Relaxed structures: Ca(001) on Ti-ended Ti2AlN(0001) (211 MAX structure)

The metal film is strained to fit the substrate, and the learned potential PET-MAD placed it. DFT then relaxed the substrate's upper half and the film's two nearest planes, with the rest of the film rigid.

The substrate's slab alone (24 Al, 24 N and 48 Ti atoms), relaxed in r2SCAN+rVV10:
96
Lattice="-8.9128 0 0 2.971 -10.2916 0 0 0 33.8874" pbc="T T F"
Al -5.942 -8.576 5.5
Al -2.971 -8.576 5.5
Al 0 -8.576 5.5
Al -4.456 -6.003 5.5
Al -1.485 -6.003 5.5
Al 1.486 -6.003 5.5
Al -5.942 -3.431 5.5
Al -2.971 -3.431 5.5
Al 0 -3.431 5.5
Al -7.427 -0.858 5.5
Al -4.456 -0.858 5.5
Al -1.485 -0.858 5.5
Ti -4.456 -9.434 7.725
Ti -1.485 -9.434 7.725
Ti 1.486 -9.434 7.725
Ti -5.942 -6.861 7.725
Ti -2.971 -6.861 7.725
Ti 0 -6.861 7.725
Ti -7.427 -4.288 7.725
Ti -4.456 -4.288 7.725
Ti -1.485 -4.288 7.725
Ti -5.942 -1.715 7.725
Ti -2.971 -1.715 7.725
Ti 0 -1.715 7.725
N -4.456 -7.719 8.906
N -1.485 -7.719 8.906
N 1.486 -7.719 8.906
N -5.942 -5.146 8.906
N -2.971 -5.146 8.906
N 0 -5.146 8.906
N -7.427 -2.573 8.906
N -4.456 -2.573 8.906
N -1.485 -2.573 8.906
N -5.942 0 8.906
N -2.971 0 8.906
N 0 0 8.906
Ti -5.942 -8.576 10.068
Ti -2.971 -8.576 10.068
Ti 0 -8.576 10.068
Ti -4.456 -6.003 10.068
Ti -1.485 -6.003 10.068
Ti 1.486 -6.003 10.068
Ti -5.942 -3.43 10.068
Ti -2.971 -3.43 10.068
Ti 0 -3.43 10.068
Ti -7.427 -0.858 10.068
Ti -4.456 -0.858 10.068
Ti -1.486 -0.858 10.068
Al -4.456 -9.434 12.303
Al -1.485 -9.434 12.303
Al 1.486 -9.434 12.303
Al -5.942 -6.861 12.303
Al -2.971 -6.861 12.303
Al 0 -6.861 12.303
Al -7.427 -4.288 12.303
Al -4.456 -4.288 12.303
Al -1.485 -4.288 12.303
Al -5.942 -1.715 12.303
Al -2.971 -1.715 12.303
Al 0 -1.715 12.303
Ti -5.944 -8.578 14.547
Ti -2.973 -8.578 14.547
Ti -0.002 -8.578 14.547
Ti -4.458 -6.005 14.547
Ti -1.487 -6.005 14.547
Ti 1.484 -6.005 14.547
Ti -5.944 -3.432 14.547
Ti -2.973 -3.432 14.547
Ti -0.002 -3.432 14.547
Ti -7.429 -0.859 14.547
Ti -4.458 -0.859 14.547
Ti -1.487 -0.859 14.547
N -4.459 -7.721 15.709
N -1.488 -7.721 15.709
N 1.483 -7.721 15.709
N -5.944 -5.148 15.709
N -2.973 -5.148 15.709
N -0.002 -5.148 15.709
N -7.429 -2.575 15.709
N -4.459 -2.575 15.709
N -1.488 -2.575 15.709
N -5.944 -0.002 15.709
N -2.973 -0.002 15.709
N -0.002 -0.002 15.709
Ti -4.458 -9.436 16.838
Ti -1.487 -9.436 16.838
Ti 1.484 -9.436 16.838
Ti -5.944 -6.863 16.838
Ti -2.973 -6.863 16.838
Ti -0.002 -6.863 16.838
Ti -7.429 -4.29 16.838
Ti -4.458 -4.29 16.838
Ti -1.487 -4.29 16.838
Ti -5.944 -1.717 16.838
Ti -2.973 -1.717 16.838
Ti -0.002 -1.717 16.838

The strained film alone (24 Ca atoms), relaxed in r2SCAN+rVV10:
24
Lattice="-8.9128 0 0 2.971 -10.2916 0 0 0 33.8874" pbc="T T F"
Ca -1.566 -9.462 19.142
Ca -5.032 -7.747 19.142
Ca 0.414 -6.031 19.142
Ca -3.052 -4.316 19.142
Ca -6.518 -2.601 19.142
Ca -1.071 -0.886 19.142
Ca 1.153 -8.604 21.87
Ca -2.313 -6.889 21.87
Ca -5.779 -5.173 21.87
Ca -0.332 -3.458 21.87
Ca -3.798 -1.743 21.87
Ca -7.264 -0.028 21.87
Ca -1.569 -9.462 24.684
Ca -5.035 -7.747 24.684
Ca 0.411 -6.032 24.684
Ca -3.055 -4.316 24.684
Ca -6.521 -2.601 24.684
Ca -1.074 -0.886 24.684
Ca 1.154 -8.604 27.459
Ca -2.312 -6.889 27.459
Ca -5.778 -5.174 27.459
Ca -0.331 -3.459 27.459
Ca -3.797 -1.744 27.459
Ca -7.263 -0.028 27.459
